Relaxed structures: V2Se3

A uniaxial stress strained V2Se3 along [010]. Positive strain is tensile. The atoms and the rest of the lattice relaxed, so that the only stress is the imposed one.

V2Se3 (C2/m), relaxed in rVV10:
{"group": "C2/m", "cell": {"a": 13.14, "b": 3.243, "c": 11.476, "beta": 124.28}, "sites": [["Se", "4i", 0.0818, 0, 0.3539], ["Se", "4i", 0.1034, 0.5, 0.9751], ["Se", "4i", 0.1855, 0.5, 0.7081], ["V", "4i", 0.0837, 0, 0.1387], ["V", "4i", 0.2431, 0.5, 0.3934]]}

V2Se3 (C2/m), -1.6% uniaxial strain along [010], relaxed in r2SCAN+D3(BJ):
{"group": "C2/m", "cell": {"a": 13.06, "b": 3.145, "c": 11.385, "beta": 124.91}, "sites": [["Se", "4i", 0.0842, 0, 0.353], ["Se", "4i", 0.1023, 0.5, 0.975], ["Se", "4i", 0.1845, 0.5, 0.7077], ["V", "4i", 0.0848, 0, 0.1388], ["V", "4i", 0.2447, 0.5, 0.3927]]}

V2Se3 (C2/m), -1.6% uniaxial strain along [010], relaxed in rVV10:
{"group": "C2/m", "cell": {"a": 13.208, "b": 3.191, "c": 11.488, "beta": 124.25}, "sites": [["Se", "4i", 0.0815, 0, 0.3541], ["Se", "4i", 0.103, 0.5, 0.9746], ["Se", "4i", 0.1862, 0.5, 0.7092], ["V", "4i", 0.084, 0, 0.1391], ["V", "4i", 0.2427, 0.5, 0.3933]]}

V2Se3 (C2/m), -0.8% uniaxial strain along [010], relaxed in r2SCAN+D3(BJ):
{"group": "C2/m", "cell": {"a": 13.031, "b": 3.171, "c": 11.377, "beta": 124.92}, "sites": [["Se", "4i", 0.0229, 0, 0.7071], ["Se", "4i", 0.1271, 0.5, 0.0247], ["Se", "4i", 0.2314, 0.5, 0.647], ["V", "4i", 0.0539, 0, 0.1385], ["V", "4i", 0.1478, 0.5, 0.3927]]}

V2Se3 (C2/m), -0.8% uniaxial strain along [010], relaxed in rVV10:
{"group": "C2/m", "cell": {"a": 13.172, "b": 3.217, "c": 11.483, "beta": 124.27}, "sites": [["Se", "4i", 0.0816, 0, 0.354], ["Se", "4i", 0.1032, 0.5, 0.9749], ["Se", "4i", 0.1858, 0.5, 0.7086], ["V", "4i", 0.0839, 0, 0.1389], ["V", "4i", 0.2429, 0.5, 0.3934]]}

V2Se3 (C2/m), +0.8% uniaxial strain along [010], relaxed in r2SCAN+D3(BJ):
{"group": "C2/m", "cell": {"a": 12.974, "b": 3.222, "c": 11.33, "beta": 124.71}, "sites": [["Se", "4i", 0.0223, 0, 0.7059], ["Se", "4i", 0.127, 0.5, 0.0242], ["Se", "4i", 0.2317, 0.5, 0.6471], ["V", "4i", 0.0537, 0, 0.138], ["V", "4i", 0.1474, 0.5, 0.3928]]}

V2Se3 (C2/m), +0.8% uniaxial strain along [010], relaxed in rVV10:
{"group": "C2/m", "cell": {"a": 13.109, "b": 3.269, "c": 11.479, "beta": 124.37}, "sites": [["Se", "4i", 0.0818, 0, 0.3537], ["Se", "4i", 0.1037, 0.5, 0.9756], ["Se", "4i", 0.185, 0.5, 0.7072], ["V", "4i", 0.0836, 0, 0.1385], ["V", "4i", 0.2434, 0.5, 0.3935]]}

V2Se3 (C2/m), +1.6% uniaxial strain along [010], relaxed in r2SCAN+D3(BJ):
{"group": "C2/m", "cell": {"a": 12.947, "b": 3.248, "c": 11.306, "beta": 124.61}, "sites": [["Se", "4i", 0.022, 0, 0.7053], ["Se", "4i", 0.1269, 0.5, 0.0239], ["Se", "4i", 0.2319, 0.5, 0.6471], ["V", "4i", 0.0536, 0, 0.1378], ["V", "4i", 0.1472, 0.5, 0.3928]]}

V2Se3 (C2/m), +1.6% uniaxial strain along [010], relaxed in rVV10:
{"group": "C2/m", "cell": {"a": 13.075, "b": 3.295, "c": 11.475, "beta": 124.41}, "sites": [["Se", "4i", 0.0819, 0, 0.3535], ["Se", "4i", 0.104, 0.5, 0.976], ["Se", "4i", 0.1846, 0.5, 0.7065], ["V", "4i", 0.0835, 0, 0.1382], ["V", "4i", 0.2436, 0.5, 0.3935]]}

V2Se3 (C2/m), +1.6% uniaxial strain along [010], other dimensions held, relaxed in r2SCAN+D3(BJ):
{"group": "C2/m", "cell": {"a": 13.004, "b": 3.248, "c": 11.351, "beta": 124.8}, "sites": [["Se", "4i", 0.0217, 0, 0.7061], ["Se", "4i", 0.1266, 0.5, 0.0243], ["Se", "4i", 0.2321, 0.5, 0.6467], ["V", "4i", 0.0537, 0, 0.1377], ["V", "4i", 0.1473, 0.5, 0.3927]]}

V2Se3 (C2/m), +1.6% uniaxial strain along [010], other dimensions held, relaxed in rVV10:
{"group": "C2/m", "cell": {"a": 13.14, "b": 3.295, "c": 11.476, "beta": 124.28}, "sites": [["Se", "4i", 0.0826, 0, 0.3542], ["Se", "4i", 0.103, 0.5, 0.9751], ["Se", "4i", 0.1861, 0.5, 0.7078], ["V", "4i", 0.0834, 0, 0.1381], ["V", "4i", 0.2433, 0.5, 0.3933]]}
